Relaxed structures from a DFT study of these cases:
- a single Ru adatom on α-cristobalite SiO2(101) with 4.9 F per nm²
- a 2-atom Ru cluster on α-cristobalite SiO2(101) with 4.9 F per nm²
- a 3-atom Ru cluster on α-cristobalite SiO2(101) with 4.9 F per nm²
- a 4-atom Ru cluster on α-cristobalite SiO2(101) with 4.9 F per nm²
- a 5-atom Ru cluster on α-cristobalite SiO2(101) with 4.9 F per nm²
- a 6-atom Ru cluster on α-cristobalite SiO2(101) with 4.9 F per nm²

They can include metastable forms and reference structures, such as a clean host or a free molecule. Learned potentials proposed many of the starting structures, and made any amorphous part.

A slab (F8H8O56Ru3Si32, net moment 6 μB), relaxed in r2SCAN+rVV10 with the first 40 atoms held:
107
Lattice="12.8567 0 0 -2.0524 12.6918 0 0 0 26.7" pbc="T T F"
H 7.08 2.814 2
H 3.353 5.987 2
H -0.375 9.16 2
H 8.755 12.333 2
H 1.73 0.184 2.474
H 10.859 3.357 2.474
H 7.132 6.53 2.474
H 3.405 9.703 2.474
O 5.86 1.102 3.332
O 2.133 4.275 3.332
O 11.262 7.448 3.332
O 7.535 10.621 3.332
Si 6.589 2.542 3.355
Si 2.862 5.715 3.355
Si -0.866 8.888 3.355
Si 8.264 12.061 3.355
Si 2.254 0.294 3.843
O 9.267 0.518 3.774
Si 11.383 3.467 3.843
O 5.539 3.691 3.774
Si 7.656 6.64 3.843
O 1.812 6.864 3.774
Si 3.929 9.813 3.843
O 10.941 10.037 3.774
O 0 2.816 3.898
O 9.129 5.989 3.898
O 5.402 9.162 3.898
O 1.675 12.335 3.898
Si 5.232 0.017 4.345
O 2.383 1.84 4.29
Si 1.505 3.19 4.345
O 11.512 5.013 4.29
Si 10.634 6.363 4.345
O 7.785 8.186 4.29
Si 6.907 9.536 4.345
O 4.058 11.359 4.29
O 7.806 2.578 4.414
O 4.078 5.75 4.414
O 0.351 8.923 4.414
O 9.48 12.096 4.414
Si 9.104 1.722 4.849
Si 5.37 4.895 4.833
Si 10.778 11.239 4.843
O 10.408 2.676 4.867
O 6.686 5.832 4.866
Si 1.656 8.058 4.854
O 2.947 9.029 4.862
O -0.774 12.193 4.866
O 5.274 0.66 5.83
O 1.541 3.827 5.83
O 10.657 6.984 5.839
O 6.945 10.151 5.839
O 5.096 4.275 6.294
O 1.527 7.411 6.327
O 10.563 10.66 6.332
O 8.911 1.171 6.355
Si 4.703 0.396 7.315
O 0.206 2.165 7.324
Si 0.98 3.584 7.318
Si 10.108 6.755 7.335
Si 6.4 9.89 7.34
O 1.877 11.674 7.291
O 9.338 5.331 7.38
O 5.721 8.442 7.416
O 3.678 1.572 7.725
O -0.051 4.757 7.717
O 9.084 7.934 7.736
O 5.365 11.079 7.705
O 7.205 3.758 7.758
Si 5.741 4.466 7.751
Si 2.126 7.619 7.826
Si -1.671 10.846 7.812
Si 9.486 1.325 7.859
O -0.212 10.177 7.88
O 10.962 0.689 7.955
O 3.587 6.977 8.025
O 5.968 6.02 8.12
O 2.182 9.202 8.124
O -1.532 12.405 8.208
Si 12.487 1.044 8.322
O 9.593 2.882 8.318
Si 8.661 4.187 8.274
Si 1.308 10.526 8.265
O 5.9 0.398 8.398
O 2.185 3.605 8.391
O 11.325 6.791 8.393
O 7.626 10.006 8.4
Si 5.053 7.496 8.595
Si 3.501 2.77 8.791
O 4.798 3.724 8.831
Si -0.209 5.957 8.786
O 1.086 6.899 8.837
Si 8.923 9.145 8.795
Si 5.168 12.253 8.786
O 8.496 0.541 8.855
O 10.219 10.09 8.85
F 4.416 8.836 9.496
F 8.463 4.795 9.744
F 1.385 11.056 9.747
F 12.573 1.594 9.794
F 3.308 2.179 10.231
F -0.427 5.355 10.22
Ru 6.429 6.458 10.212
F 8.77 8.538 10.239
F 4.98 11.65 10.227
Ru 5.3 8.155 11.415
Ru 6.649 6.878 12.596

A slab (F8H8O56Ru3Si32, net moment 6 μB), relaxed in r2SCAN+rVV10 with the first 40 atoms held:
107
Lattice="12.8567 0 0 -2.0524 12.6918 0 0 0 26.7" pbc="T T F"
H 7.08 2.814 2
H 3.353 5.987 2
H -0.375 9.16 2
H 8.755 12.333 2
H 1.73 0.184 2.474
H 10.859 3.357 2.474
H 7.132 6.53 2.474
H 3.405 9.703 2.474
O 5.86 1.102 3.332
O 2.133 4.275 3.332
O 11.262 7.448 3.332
O 7.535 10.621 3.332
Si 6.589 2.542 3.355
Si 2.862 5.715 3.355
Si -0.866 8.888 3.355
Si 8.264 12.061 3.355
Si 2.254 0.294 3.843
O 9.267 0.518 3.774
Si 11.383 3.467 3.843
O 5.539 3.691 3.774
Si 7.656 6.64 3.843
O 1.812 6.864 3.774
Si 3.929 9.813 3.843
O 10.941 10.037 3.774
O 0 2.816 3.898
O 9.129 5.989 3.898
O 5.402 9.162 3.898
O 1.675 12.335 3.898
Si 5.232 0.017 4.345
O 2.383 1.84 4.29
Si 1.505 3.19 4.345
O 11.512 5.013 4.29
Si 10.634 6.363 4.345
O 7.785 8.186 4.29
Si 6.907 9.536 4.345
O 4.058 11.359 4.29
O 7.806 2.578 4.414
O 4.078 5.75 4.414
O 0.351 8.923 4.414
O 9.48 12.096 4.414
Si 9.103 1.72 4.845
Si 5.373 4.892 4.844
Si 1.648 8.063 4.847
Si 10.78 11.24 4.846
O 10.41 2.671 4.868
O 6.68 5.845 4.867
O 2.953 9.019 4.865
O -0.773 12.194 4.866
O 5.27 0.657 5.83
O 1.576 3.805 5.828
O 10.667 6.981 5.839
O 6.931 10.157 5.838
O 8.893 1.129 6.332
O 5.147 4.308 6.331
O 1.439 7.474 6.331
O 10.582 10.674 6.344
Si 4.703 0.4 7.315
Si 1.009 3.635 7.323
O 5.591 8.473 7.329
Si 6.36 9.894 7.323
O 1.882 11.672 7.309
O 0.212 2.222 7.405
O 9.384 5.34 7.414
Si 10.153 6.764 7.357
O 0.054 4.875 7.63
O 3.67 1.567 7.724
O 9.104 7.947 7.71
O 5.319 11.063 7.717
Si 9.488 1.3 7.824
O 7.261 3.83 7.821
Si 5.786 4.47 7.807
Si 2.016 7.656 7.825
Si -1.685 10.86 7.838
O 10.972 0.664 7.897
O 3.481 6.971 7.938
O -0.22 10.194 7.942
O 5.903 6.024 8.231
O 2.204 9.223 8.191
O -1.533 12.425 8.234
Si 12.469 1.057 8.325
O 9.612 2.844 8.259
Si 8.746 4.196 8.339
Si 4.999 7.348 8.316
Si 1.305 10.549 8.305
O 5.909 0.423 8.389
O 2.236 3.639 8.379
O 11.36 6.851 8.415
O 7.56 9.931 8.399
O 8.519 0.504 8.836
Si 3.519 2.767 8.793
O 4.836 3.687 8.85
Si 8.901 9.124 8.79
Si 5.161 12.26 8.787
Si -0.363 5.781 8.939
O 0.997 6.975 8.869
O 10.161 10.125 8.852
F 11.338 4.633 9.526
F 12.463 1.57 9.831
F 8.629 4.688 9.83
F 5.046 7.902 9.792
F 1.395 11.098 9.779
F 3.299 2.166 10.227
F 8.714 8.517 10.225
F 4.954 11.662 10.223
Ru 1.157 5.896 10.718
Ru -0.2 4.028 11.252
Ru 1.477 4.43 12.619

A slab (F8H8O56Ru3Si32, net moment 6 μB), relaxed in r2SCAN+rVV10 with the first 40 atoms held:
107
Lattice="12.8567 0 0 -2.0524 12.6918 0 0 0 26.7" pbc="T T F"
H 7.08 2.814 2
H 3.353 5.987 2
H -0.375 9.16 2
H 8.755 12.333 2
H 1.73 0.184 2.474
H 10.859 3.357 2.474
H 7.132 6.53 2.474
H 3.405 9.703 2.474
O 5.86 1.102 3.332
O 2.133 4.275 3.332
O 11.262 7.448 3.332
O 7.535 10.621 3.332
Si 6.589 2.542 3.355
Si 2.862 5.715 3.355
Si -0.866 8.888 3.355
Si 8.264 12.061 3.355
Si 2.254 0.294 3.843
O 9.267 0.518 3.774
Si 11.383 3.467 3.843
O 5.539 3.691 3.774
Si 7.656 6.64 3.843
O 1.812 6.864 3.774
Si 3.929 9.813 3.843
O 10.941 10.037 3.774
O 0 2.816 3.898
O 9.129 5.989 3.898
O 5.402 9.162 3.898
O 1.675 12.335 3.898
Si 5.232 0.017 4.345
O 2.383 1.84 4.29
Si 1.505 3.19 4.345
O 11.512 5.013 4.29
Si 10.634 6.363 4.345
O 7.785 8.186 4.29
Si 6.907 9.536 4.345
O 4.058 11.359 4.29
O 7.806 2.578 4.414
O 4.078 5.75 4.414
O 0.351 8.923 4.414
O 9.48 12.096 4.414
Si 9.104 1.721 4.844
Si 5.374 4.888 4.842
Si 1.649 8.062 4.848
Si 10.779 11.239 4.843
O 10.409 2.675 4.867
O 6.682 5.838 4.862
O 2.949 9.023 4.862
O -0.775 12.195 4.867
O 5.268 0.655 5.833
O 1.545 3.834 5.827
O 10.674 7.011 5.827
O 6.931 10.152 5.841
O 8.918 1.143 6.34
O 5.187 4.215 6.299
O 1.436 7.462 6.325
O 10.58 10.657 6.337
Si 4.748 0.439 7.344
Si 1.006 3.609 7.327
O 9.37 5.354 7.349
Si 10.141 6.77 7.326
Si 6.383 9.942 7.35
O 0.264 2.177 7.366
O 1.929 11.717 7.4
O 5.619 8.548 7.464
O 3.739 1.639 7.746
O -0.03 4.776 7.727
O 9.108 7.943 7.741
O 5.403 11.167 7.729
Si 9.549 1.333 7.817
Si 5.821 4.516 7.755
O 3.572 6.972 7.801
Si 2.12 7.648 7.787
Si -1.619 10.842 7.803
O 11.016 0.665 7.886
O 7.276 3.815 7.896
O -0.161 10.172 7.853
O 5.98 6.084 7.98
O 2.246 9.219 8.141
O 9.704 2.897 8.203
O -1.481 12.399 8.203
Si 12.522 1.03 8.317
Si 8.78 4.206 8.304
Si 1.346 10.529 8.319
O 5.972 0.506 8.394
O 2.23 3.67 8.38
O 11.357 6.821 8.384
O 7.645 10.027 8.38
Si 5.048 7.362 8.462
Si 3.549 2.848 8.789
Si -0.179 5.986 8.789
O 1.122 6.921 8.839
Si 8.947 9.179 8.752
Si 5.223 12.346 8.809
O 8.572 0.608 8.868
O 4.833 3.832 8.859
O 10.259 10.091 8.85
F 12.553 1.544 9.804
F 8.824 4.747 9.792
F 1.317 11.026 9.807
F -0.401 5.393 10.226
F 8.75 8.59 10.236
F 5.032 11.762 10.25
F 3.364 2.299 10.251
Ru 4.784 7.922 10.653
F 3.512 9.327 10.797
Ru 7.018 7.109 10.887
Ru 5.252 5.649 11.079

A slab (F8H8O56Ru3Si32, net moment 6 μB), relaxed in PBEsol with the first 40 atoms held:
107
Lattice="12.8567 0 0 -2.0524 12.6918 0 0 0 26.7" pbc="T T F"
H 7.08 2.814 2
H 3.353 5.987 2
H -0.375 9.16 2
H 8.755 12.333 2
H 1.73 0.184 2.474
H 10.859 3.357 2.474
H 7.132 6.53 2.474
H 3.405 9.703 2.474
O 5.86 1.102 3.332
O 2.133 4.275 3.332
O 11.262 7.448 3.332
O 7.535 10.621 3.332
Si 6.589 2.542 3.355
Si 2.862 5.715 3.355
Si -0.866 8.888 3.355
Si 8.264 12.061 3.355
Si 2.254 0.294 3.843
O 9.267 0.518 3.774
Si 11.383 3.467 3.843
O 5.539 3.691 3.774
Si 7.656 6.64 3.843
O 1.812 6.864 3.774
Si 3.929 9.813 3.843
O 10.941 10.037 3.774
O 0 2.816 3.898
O 9.129 5.989 3.898
O 5.402 9.162 3.898
O 1.675 12.335 3.898
Si 5.232 0.017 4.345
O 2.383 1.84 4.29
Si 1.505 3.19 4.345
O 11.512 5.013 4.29
Si 10.634 6.363 4.345
O 7.785 8.186 4.29
Si 6.907 9.536 4.345
O 4.058 11.359 4.29
O 7.806 2.578 4.414
O 4.078 5.75 4.414
O 0.351 8.923 4.414
O 9.48 12.096 4.414
Si 9.106 1.718 4.857
O 10.407 2.68 4.879
Si 5.381 4.892 4.854
O 6.686 5.853 4.881
Si 1.652 8.064 4.859
O 2.96 9.022 4.882
Si 10.779 11.238 4.858
O -0.763 12.184 4.882
O 5.256 0.646 5.846
O 10.687 6.997 5.842
O 6.951 10.175 5.839
O 1.53 3.782 5.855
O 8.886 1.132 6.351
O 5.196 4.306 6.351
O 1.464 7.486 6.364
O 10.577 10.626 6.353
Si 6.407 9.935 7.339
Si 4.733 0.442 7.365
Si 0.999 3.575 7.381
O 9.382 5.357 7.409
Si 10.165 6.768 7.354
O 5.632 8.519 7.378
O 1.925 11.705 7.439
O 0.162 2.216 7.508
O 11.096 0.617 7.727
O 0.013 4.828 7.722
O 9.145 7.973 7.738
O 5.385 11.124 7.748
Si 9.654 1.305 7.781
O 3.718 1.62 7.788
Si 5.834 4.496 7.833
Si -1.624 10.888 7.814
O 7.301 3.81 7.903
O 3.554 6.983 7.935
Si 2.089 7.673 7.853
O -0.183 10.143 7.912
O 9.748 2.874 8.199
O 6.006 6.064 8.22
O 2.26 9.238 8.243
O -1.426 12.424 8.203
Si 8.81 4.174 8.346
O 5.991 0.508 8.398
O 2.264 3.703 8.4
O 11.37 6.843 8.431
Si 5.064 7.366 8.356
O 7.627 9.986 8.407
Si 1.317 10.543 8.375
Si 12.515 1.048 8.584
Si -0.173 5.981 8.828
Si 8.94 9.149 8.816
Si 5.245 12.349 8.787
O 8.632 0.583 8.867
Si 3.543 2.832 8.855
O 4.861 3.775 8.891
O 1.109 6.958 8.923
O 10.241 10.143 8.929
F 0.933 1.669 9.828
F 5.117 7.888 9.848
F 8.84 4.653 9.855
F 1.316 11.021 9.882
F 3.431 2.284 10.327
F -0.402 5.355 10.262
F 8.756 8.579 10.277
F 5.091 11.804 10.272
Ru 9.787 11.733 10.635
Ru 11.917 1.391 10.797
Ru 9.909 0.187 11.016

A slab (F8H8O56Ru3Si32, net moment 6 μB), relaxed in rev-vdW-DF2 with the first 40 atoms held:
107
Lattice="12.8567 0 0 -2.0524 12.6918 0 0 0 26.7" pbc="T T F"
H 7.08 2.814 2
H 3.353 5.987 2
H -0.375 9.16 2
H 8.755 12.333 2
H 1.73 0.184 2.474
H 10.859 3.357 2.474
H 7.132 6.53 2.474
H 3.405 9.703 2.474
O 5.86 1.102 3.332
O 2.133 4.275 3.332
O 11.262 7.448 3.332
O 7.535 10.621 3.332
Si 6.589 2.542 3.355
Si 2.862 5.715 3.355
Si -0.866 8.888 3.355
Si 8.264 12.061 3.355
Si 2.254 0.294 3.843
O 9.267 0.518 3.774
Si 11.383 3.467 3.843
O 5.539 3.691 3.774
Si 7.656 6.64 3.843
O 1.812 6.864 3.774
Si 3.929 9.813 3.843
O 10.941 10.037 3.774
O 0 2.816 3.898
O 9.129 5.989 3.898
O 5.402 9.162 3.898
O 1.675 12.335 3.898
Si 5.232 0.017 4.345
O 2.383 1.84 4.29
Si 1.505 3.19 4.345
O 11.512 5.013 4.29
Si 10.634 6.363 4.345
O 7.785 8.186 4.29
Si 6.907 9.536 4.345
O 4.058 11.359 4.29
O 7.806 2.578 4.414
O 4.078 5.75 4.414
O 0.351 8.923 4.414
O 9.48 12.096 4.414
Si 9.105 1.715 4.862
O 10.409 2.681 4.889
Si 5.379 4.889 4.859
O 6.687 5.853 4.891
Si 1.651 8.061 4.866
O 2.961 9.022 4.892
Si 10.777 11.235 4.865
O -0.762 12.184 4.892
O 5.252 0.661 5.845
O 10.684 7.01 5.842
O 6.95 10.188 5.837
O 1.53 3.792 5.856
O 8.886 1.11 6.352
O 5.188 4.285 6.35
O 1.455 7.468 6.367
O 10.563 10.606 6.352
Si 10.143 6.748 7.345
O 5.63 8.499 7.343
Si 6.39 9.93 7.332
Si 4.713 0.435 7.359
Si 0.984 3.564 7.375
O 9.397 5.31 7.363
O 1.921 11.682 7.405
O 0.16 2.185 7.478
O -0.027 4.8 7.727
O 9.081 7.917 7.744
O 5.348 11.104 7.747
O 11.084 0.568 7.77
Si 9.639 1.263 7.796
O 3.678 1.6 7.792
Si 5.837 4.468 7.831
Si -1.635 10.835 7.822
O 7.305 3.772 7.896
O 3.556 6.95 7.934
Si 2.089 7.645 7.857
O -0.179 10.103 7.892
O 9.756 2.836 8.216
O 6.018 6.041 8.212
O 2.269 9.214 8.247
O -1.443 12.371 8.231
Si 8.82 4.145 8.328
Si 5.073 7.347 8.336
O 5.964 0.502 8.404
O 2.244 3.699 8.408
O 11.342 6.832 8.437
O 7.609 9.978 8.409
Si 1.319 10.522 8.354
Si 12.533 1.021 8.57
Si -0.2 5.962 8.832
Si 8.914 9.117 8.812
Si 5.214 12.329 8.797
O 8.608 0.552 8.876
Si 3.524 2.819 8.863
O 4.854 3.752 8.888
O 1.097 6.927 8.921
O 10.24 10.068 8.917
F 0.962 1.646 9.79
F 8.852 4.668 9.829
F 5.134 7.891 9.826
F 1.307 11.026 9.86
F 3.425 2.278 10.344
F -0.43 5.329 10.269
F 8.715 8.562 10.287
F 5.036 11.768 10.277
Ru 11.965 1.314 10.829
Ru 9.726 11.659 10.893
Ru 9.895 0.233 11.221

A slab (F8H8O56Ru3Si32, net moment 6 μB), relaxed in PBEsol with the first 40 atoms held:
107
Lattice="12.8567 0 0 -2.0524 12.6918 0 0 0 26.7" pbc="T T F"
H 7.08 2.814 2
H 3.353 5.987 2
H -0.375 9.16 2
H 8.755 12.333 2
H 1.73 0.184 2.474
H 10.859 3.357 2.474
H 7.132 6.53 2.474
H 3.405 9.703 2.474
O 5.86 1.102 3.332
O 2.133 4.275 3.332
O 11.262 7.448 3.332
O 7.535 10.621 3.332
Si 6.589 2.542 3.355
Si 2.862 5.715 3.355
Si -0.866 8.888 3.355
Si 8.264 12.061 3.355
Si 2.254 0.294 3.843
O 9.267 0.518 3.774
Si 11.383 3.467 3.843
O 5.539 3.691 3.774
Si 7.656 6.64 3.843
O 1.812 6.864 3.774
Si 3.929 9.813 3.843
O 10.941 10.037 3.774
O 0 2.816 3.898
O 9.129 5.989 3.898
O 5.402 9.162 3.898
O 1.675 12.335 3.898
Si 5.232 0.017 4.345
O 2.383 1.84 4.29
Si 1.505 3.19 4.345
O 11.512 5.013 4.29
Si 10.634 6.363 4.345
O 7.785 8.186 4.29
Si 6.907 9.536 4.345
O 4.058 11.359 4.29
O 7.806 2.578 4.414
O 4.078 5.75 4.414
O 0.351 8.923 4.414
O 9.48 12.096 4.414
Si 5.374 4.895 4.846
Si 9.107 1.721 4.861
O 10.415 2.678 4.883
O 6.693 5.835 4.883
Si 1.658 8.057 4.867
O 2.952 9.032 4.879
Si 10.78 11.238 4.855
O -0.768 12.194 4.882
O 5.272 0.655 5.841
O 1.54 3.82 5.842
O 10.656 6.979 5.85
O 6.934 10.137 5.854
O 5.102 4.29 6.323
O 8.913 1.174 6.376
O 1.534 7.415 6.351
O 10.562 10.664 6.354
Si 4.708 0.402 7.337
Si 0.986 3.59 7.344
O 1.874 11.679 7.337
O 0.204 2.171 7.374
O 9.34 5.339 7.423
Si 10.115 6.764 7.359
Si 6.404 9.894 7.372
O 5.722 8.445 7.486
O 3.675 1.584 7.738
O -0.047 4.773 7.734
O 5.365 11.092 7.732
O 7.216 3.745 7.789
Si 5.753 4.468 7.79
O 9.089 7.952 7.755
Si -1.665 10.85 7.841
Si 9.495 1.331 7.886
Si 2.137 7.625 7.858
O -0.208 10.16 7.907
O 10.969 0.674 7.985
O 3.598 6.97 8.069
O 5.992 6.022 8.187
O 2.208 9.212 8.164
O -1.507 12.411 8.247
Si 8.669 4.189 8.323
Si 1.308 10.527 8.316
O 5.908 0.427 8.425
Si 12.491 1.043 8.376
O 9.62 2.889 8.354
O 2.194 3.629 8.422
O 11.335 6.817 8.421
O 7.64 10.037 8.427
Si 5.056 7.495 8.672
Si 3.504 2.773 8.824
Si -0.203 5.967 8.82
Si 8.928 9.155 8.831
Si 5.172 12.267 8.822
O 8.506 0.557 8.901
O 4.811 3.723 8.877
O 1.096 6.913 8.884
O 10.23 10.103 8.899
F 4.403 8.819 9.6
F 8.468 4.776 9.808
F 1.366 11.043 9.812
F 12.566 1.574 9.863
F 3.301 2.175 10.269
F -0.428 5.36 10.26
Ru 6.404 6.412 10.275
F 8.762 8.554 10.284
F 4.973 11.676 10.274
Ru 5.269 8.082 11.495
Ru 6.62 6.779 12.644

A slab (F8H8O56Ru3Si32, net moment 6 μB), relaxed in rev-vdW-DF2 with the first 40 atoms held:
107
Lattice="12.8567 0 0 -2.0524 12.6918 0 0 0 26.7" pbc="T T F"
H 7.08 2.814 2
H 3.353 5.987 2
H -0.375 9.16 2
H 8.755 12.333 2
H 1.73 0.184 2.474
H 10.859 3.357 2.474
H 7.132 6.53 2.474
H 3.405 9.703 2.474
O 5.86 1.102 3.332
O 2.133 4.275 3.332
O 11.262 7.448 3.332
O 7.535 10.621 3.332
Si 6.589 2.542 3.355
Si 2.862 5.715 3.355
Si -0.866 8.888 3.355
Si 8.264 12.061 3.355
Si 2.254 0.294 3.843
O 9.267 0.518 3.774
Si 11.383 3.467 3.843
O 5.539 3.691 3.774
Si 7.656 6.64 3.843
O 1.812 6.864 3.774
Si 3.929 9.813 3.843
O 10.941 10.037 3.774
O 0 2.816 3.898
O 9.129 5.989 3.898
O 5.402 9.162 3.898
O 1.675 12.335 3.898
Si 5.232 0.017 4.345
O 2.383 1.84 4.29
Si 1.505 3.19 4.345
O 11.512 5.013 4.29
Si 10.634 6.363 4.345
O 7.785 8.186 4.29
Si 6.907 9.536 4.345
O 4.058 11.359 4.29
O 7.806 2.578 4.414
O 4.078 5.75 4.414
O 0.351 8.923 4.414
O 9.48 12.096 4.414
Si 9.105 1.717 4.866
O 10.416 2.678 4.893
Si 5.373 4.892 4.853
O 6.694 5.835 4.892
Si 1.656 8.053 4.872
O 2.955 9.03 4.889
Si 10.779 11.236 4.861
O -0.767 12.193 4.892
O 5.273 0.669 5.839
O 1.542 3.833 5.841
O 10.658 6.995 5.849
O 6.933 10.148 5.854
O 5.099 4.273 6.327
O 8.904 1.144 6.373
O 1.518 7.392 6.35
O 10.55 10.648 6.357
Si 4.691 0.4 7.329
O 0.197 2.156 7.341
Si 0.969 3.588 7.336
O 1.872 11.663 7.303
O 9.33 5.324 7.384
Si 10.097 6.762 7.351
Si 6.388 9.893 7.367
O 5.719 8.429 7.466
O 3.638 1.569 7.733
O -0.079 4.763 7.73
O 5.333 11.082 7.731
O 7.22 3.715 7.8
Si 5.754 4.443 7.796
O 9.058 7.943 7.752
Si -1.665 10.829 7.842
Si 9.498 1.301 7.882
Si 2.128 7.601 7.857
O -0.208 10.13 7.897
O 10.973 0.632 7.975
O 3.592 6.939 8.059
O 2.214 9.193 8.15
O 6 5.998 8.197
O -1.49 12.395 8.24
O 9.645 2.868 8.325
Si 8.686 4.168 8.305
Si 1.313 10.511 8.293
O 5.885 0.427 8.431
Si 12.497 1.026 8.355
O 2.172 3.626 8.429
O 11.308 6.81 8.431
O 7.618 10.036 8.436
Si 5.051 7.479 8.658
Si 3.481 2.759 8.827
Si -0.228 5.955 8.825
Si 8.909 9.149 8.835
Si 5.15 12.261 8.827
O 8.497 0.541 8.901
O 4.801 3.696 8.879
O 1.08 6.896 8.888
O 10.221 10.088 8.902
F 4.403 8.819 9.583
F 12.57 1.581 9.84
F 8.52 4.761 9.796
F 1.377 11.047 9.789
F 3.273 2.151 10.273
F -0.453 5.335 10.266
Ru 6.37 6.413 10.316
F 8.736 8.535 10.287
F 4.949 11.663 10.281
Ru 5.205 8.092 11.542
Ru 6.544 6.758 12.71

A slab (F8H8O56Ru4Si32, net moment 6 μB), relaxed in r2SCAN+rVV10 with the first 40 atoms held:
108
Lattice="12.8567 0 0 -2.0524 12.6918 0 0 0 26.7" pbc="T T F"
H 7.08 2.814 2
H 3.353 5.987 2
H -0.375 9.16 2
H 8.755 12.333 2
H 1.73 0.184 2.474
H 10.859 3.357 2.474
H 7.132 6.53 2.474
H 3.405 9.703 2.474
O 5.86 1.102 3.332
O 2.133 4.275 3.332
O 11.262 7.448 3.332
O 7.535 10.621 3.332
Si 6.589 2.542 3.355
Si 2.862 5.715 3.355
Si -0.866 8.888 3.355
Si 8.264 12.061 3.355
Si 2.254 0.294 3.843
O 9.267 0.518 3.774
Si 11.383 3.467 3.843
O 5.539 3.691 3.774
Si 7.656 6.64 3.843
O 1.812 6.864 3.774
Si 3.929 9.813 3.843
O 10.941 10.037 3.774
O 0 2.816 3.898
O 9.129 5.989 3.898
O 5.402 9.162 3.898
O 1.675 12.335 3.898
Si 5.232 0.017 4.345
O 2.383 1.84 4.29
Si 1.505 3.19 4.345
O 11.512 5.013 4.29
Si 10.634 6.363 4.345
O 7.785 8.186 4.29
Si 6.907 9.536 4.345
O 4.058 11.359 4.29
O 7.806 2.578 4.414
O 4.078 5.75 4.414
O 0.351 8.923 4.414
O 9.48 12.096 4.414
Si 9.104 1.719 4.847
Si 5.377 4.896 4.846
Si 1.65 8.064 4.842
Si 10.78 11.238 4.842
O 10.408 2.675 4.867
O 6.687 5.84 4.863
O 2.946 9.026 4.865
O -0.776 12.197 4.866
O 5.258 0.658 5.833
O 1.551 3.827 5.829
O 10.656 7 5.833
O 6.923 10.141 5.838
O 8.924 1.133 6.342
O 5.179 4.294 6.326
O 1.447 7.465 6.331
O 10.607 10.637 6.328
Si 4.74 0.384 7.334
O 0.263 2.139 7.343
Si 1.026 3.557 7.323
Si 10.153 6.766 7.345
Si 6.39 9.878 7.348
O 1.968 11.631 7.343
O 9.46 5.314 7.422
O 5.585 8.496 7.414
O -0.011 4.73 7.734
O 3.667 6.931 7.718
Si 2.232 7.61 7.742
O 5.385 11.095 7.732
Si 9.547 1.291 7.826
O 3.671 1.514 7.777
O 7.307 3.794 7.806
Si 5.834 4.482 7.793
O 9.116 7.903 7.797
Si -1.614 10.805 7.805
O 11.019 0.627 7.893
O -0.143 10.136 7.872
O 9.704 2.845 8.243
O 6.019 6.003 8.24
O 2.285 9.163 8.199
O -1.462 12.368 8.196
Si 12.531 0.991 8.305
Si 8.783 4.164 8.316
O 11.436 6.851 8.341
O 7.672 10.011 8.338
Si 1.371 10.481 8.294
O 5.963 0.451 8.385
O 2.248 3.609 8.375
Si 5.125 7.36 8.555
Si -0.153 5.966 8.742
Si 3.556 2.763 8.793
O 4.892 3.643 8.81
O 1.215 6.852 8.828
Si 8.936 9.147 8.818
O 10.265 10.063 8.838
Si 5.215 12.284 8.792
O 8.565 0.542 8.861
F 6.285 8.088 9.689
F 12.579 1.526 9.786
F 8.727 4.66 9.815
F 1.408 10.996 9.784
F -0.32 5.442 10.225
F 4.987 11.693 10.233
F 3.324 2.217 10.262
F 8.802 8.625 10.291
Ru 2.355 6.429 10.784
Ru 4.343 7.528 10.785
Ru 5.309 5.618 11.521
Ru 3.295 4.692 11.875
